Relaxed crystal structures

ThS (P63/mmc), relaxed in r2SCAN:
{"group": "P6_3/mmc", "cell": {"a": 3.701, "c": 8.05}, "sites": [["Th", "2a", 0, 0, 0], ["S", "2c", "1/3", "2/3", 0.25]]}

ThP (P63/mmc), no spin, relaxed in r2SCAN:
{"group": "P6_3/mmc", "cell": {"a": 4.096, "c": 7.188}, "sites": [["Th", "2a", 0, 0, 0], ["P", "2c", "1/3", "2/3", 0.25]]}

Tc (P63/mmc), relaxed in r2SCAN:
{"group": "P6_3/mmc", "cell": {"a": 2.736, "c": 8.769}, "sites": [["Tc", "2a", 0, 0, 0], ["Tc", "2c", "1/3", "2/3", 0.25]]}

RuAs (P63/mmc), relaxed in r2SCAN:
{"group": "P6_3/mmc", "cell": {"a": 3.628, "c": 5.563}, "sites": [["Ru", "2a", 0, 0, 0], ["As", "2c", "1/3", "2/3", 0.25]]}

SiB (P63/mmc), relaxed in r2SCAN:
{"group": "P6_3/mmc", "cell": {"a": 3.125, "c": 4.884}, "sites": [["Si", "2a", 0, 0, 0], ["B", "2c", "1/3", "2/3", 0.25]]}

SiB (P63/mmc), relaxed in r2SCAN:
{"group": "P6_3/mmc", "cell": {"a": 3.26, "c": 4.469}, "sites": [["B", "2a", 0, 0, 0], ["Si", "2c", "1/3", "2/3", 0.25]]}

MgB (P63/mmc), no spin, relaxed in r2SCAN:
{"group": "P6_3/mmc", "cell": {"a": 4.324, "c": 3.238}, "sites": [["B", "2a", 0, 0, 0], ["Mg", "2c", "1/3", "2/3", 0.25]]}
